Relaxed structures: P3121 GeO2(10-10) on Cmc21 Mg2PN3(100)

1 cell of GeO2(10-10) on 1 of Mg2PN3(100), with [1-210] along [001]; the film is strained by −0.2% and −4.9% in the plane and +2.3% along its normal. The learned potential PET-MAD placed the film on the substrate, for up to three pairs of terminations. DFT then relaxed up to 6 Å on each side of the interface, with the rest of the substrate held and the rest of the film rigid, and the same atoms of each slab alone.

The strained slab of P3121 GeO2(10-10) alone (15 Ge and 30 O atoms), relaxed in r2SCAN+rVV10:
45
Lattice="4.6866 0 0 0 5.6369 0 0 0 34.56" pbc="T T F"
O 4.314 2.797 6.778
O 4.193 0.064 7.275
Ge 0.358 4.232 7.467
O 2.053 4.08 7.791
O 2.026 1.261 8.052
Ge 3.197 2.539 8.146
Ge 3.022 5.547 8.773
O 4.114 3.95 9.066
O 4.056 1.434 9.476
O 2.104 5.274 10.297
O 1.677 2.509 10.815
Ge 0.002 2.054 11.013
Ge 2.354 4 11.473
O 4.019 3.533 11.679
O 4.423 0.722 12.103
O 1.777 4.484 13.04
Ge 0.757 0.214 13.424
O 1.774 1.585 13.805
O 4.425 5.34 14.744
O 4.019 2.529 15.17
Ge 2.353 2.062 15.373
Ge 0.01 4 15.838
O 1.676 3.533 16.043
O 2.08 0.722 16.467
O 4.12 4.484 17.405
Ge 3.1 0.214 17.788
O 4.117 1.585 18.169
O 2.081 5.34 19.109
O 1.676 2.529 19.535
Ge 0.009 2.062 19.738
Ge 2.354 4 20.203
O 4.019 3.533 20.408
O 4.423 0.722 20.832
O 1.768 4.486 21.766
Ge 0.741 0.204 22.159
O 1.728 1.578 22.611
O 4.35 5.339 23.436
O 3.969 2.507 24.128
Ge 2.262 2.111 24.174
Ge 4.618 4.066 24.605
O 1.62 3.643 24.71
O 2.07 0.81 25.34
O 4.076 4.635 26.157
Ge 3.322 0.514 26.55
O 3.719 1.474 27.791

The interface (15 Ge, 16 Mg, 24 N, 30 O and 8 P atoms), relaxed in r2SCAN+rVV10:
93
Lattice="4.6866 0 0 0 5.6369 0 0 0 53.76" pbc="T T F"
Mg 2.381 1.897 7.124
Mg 0.037 3.744 7.125
N 4.471 1.73 7.228
N 2.129 3.909 7.229
N 1.771 0.615 8.619
P 0.104 0.933 8.595
P 2.447 4.706 8.596
N 4.113 5.025 8.619
N 4.456 1.713 9.984
N 2.111 3.925 9.984
Mg 2.335 1.876 10.212
Mg 4.677 3.761 10.21
Mg 4.679 0.936 11.886
Mg 2.336 4.701 11.886
N 2.107 1.11 12.108
N 4.45 4.527 12.108
P 2.444 1.905 13.471
N 4.107 2.199 13.471
N 1.763 3.438 13.471
P 0.101 3.732 13.471
N 2.107 1.11 14.834
N 4.45 4.527 14.834
Mg 4.679 0.936 15.057
Mg 2.336 4.701 15.057
Mg 2.336 1.882 16.735
Mg 4.679 3.755 16.735
N 4.45 1.709 16.958
N 2.107 3.928 16.958
N 1.763 0.62 18.321
P 0.101 0.913 18.321
P 2.444 4.724 18.321
N 4.107 5.017 18.321
N 4.45 1.709 19.684
N 2.107 3.928 19.684
Mg 2.332 1.887 19.917
Mg 0.001 3.75 19.876
Mg 4.669 0.955 21.648
Mg 2.356 4.74 21.557
N 4.462 4.519 21.73
N 2.116 1.15 21.88
P 2.46 2.048 23.169
N 1.798 3.548 23.159
P 0.122 3.83 23.155
N 4.115 2.257 23.265
N 4.508 4.688 24.431
N 1.989 1.296 24.579
Mg 2.444 4.759 24.832
Mg 4.633 0.932 24.916
Ge 2.308 1.793 26.33
O 2.721 3.509 26.407
O 3.297 0.361 26.545
O 0.831 1.574 27.237
Ge 3.279 4.384 27.898
O 0.326 4.571 27.989
Ge 0.932 0.447 28.634
O 3.041 2.86 28.86
O 2.551 5.561 29.004
O 0.318 1.157 30.075
Ge 3.918 2.516 30.324
O 0.208 3.912 30.723
O 2.874 2.049 31.648
O 2.468 4.876 32.075
Ge 0.802 4.409 32.278
Ge 3.146 0.71 32.742
O 0.125 0.243 32.947
O 0.529 3.069 33.371
O 2.569 1.194 34.309
Ge 1.549 2.561 34.692
O 2.566 3.931 35.073
O 0.53 2.049 36.013
O 0.125 4.876 36.439
Ge 3.145 4.409 36.642
Ge 0.803 0.71 37.107
O 2.468 0.243 37.312
O 2.872 3.069 37.736
O 0.226 1.194 38.673
Ge 3.893 2.561 39.057
O 0.223 3.931 39.438
O 2.874 2.049 40.377
O 2.468 4.876 40.804
Ge 0.802 4.409 41.007
Ge 3.148 0.712 41.464
O 0.129 0.252 41.662
O 0.534 3.083 42.114
O 2.572 1.209 43.029
Ge 1.581 2.599 43.42
O 2.489 3.978 43.936
O 0.463 1.869 44.609
Ge 0.941 0.467 45.447
O 0.066 4.647 45.417
Ge 3.068 4.069 45.654
O 2.466 0.095 46.084
O 2.779 2.709 46.538

The strained slab of P3121 GeO2(10-10) alone (15 Ge and 30 O atoms), relaxed in r2SCAN+rVV10:
45
Lattice="4.6866 0 0 0 5.6369 0 0 0 33.6" pbc="T T F"
O 3.287 0.839 6.71
O 2.798 3.638 6.7
Ge 2.643 2.182 7.639
Ge 3.403 4.98 7.619
O 0.996 1.74 8.021
O 0.351 4.67 8.113
Ge 1.034 0.315 9.08
O 3.253 2.63 9.229
O 2.681 5.403 9.19
O 0.399 0.831 10.598
Ge 4.064 2.267 10.71
O 0.336 3.678 11.071
O 2.963 1.85 12.01
O 2.558 4.677 12.436
Ge 0.891 4.21 12.639
Ge 3.236 0.511 13.104
O 0.214 0.044 13.309
O 0.618 2.87 13.733
O 2.659 0.995 14.67
Ge 1.639 2.362 15.054
O 2.656 3.732 15.435
O 0.62 1.85 16.374
O 0.214 4.677 16.801
Ge 3.234 4.21 17.004
Ge 0.892 0.511 17.468
O 2.558 0.044 17.674
O 2.961 2.87 18.098
O 0.315 0.995 19.035
Ge 3.982 2.362 19.419
O 0.312 3.732 19.799
O 2.963 1.85 20.739
O 2.558 4.677 21.165
Ge 0.891 4.21 21.368
Ge 3.237 0.513 21.826
O 0.218 0.053 22.024
O 0.624 2.884 22.475
O 2.661 1.01 23.391
Ge 1.671 2.4 23.782
O 2.578 3.779 24.297
O 0.552 1.67 24.971
Ge 1.031 0.268 25.809
O 0.155 4.448 25.778
Ge 3.157 3.87 26.015
O 2.555 5.533 26.445
O 2.869 2.51 26.9
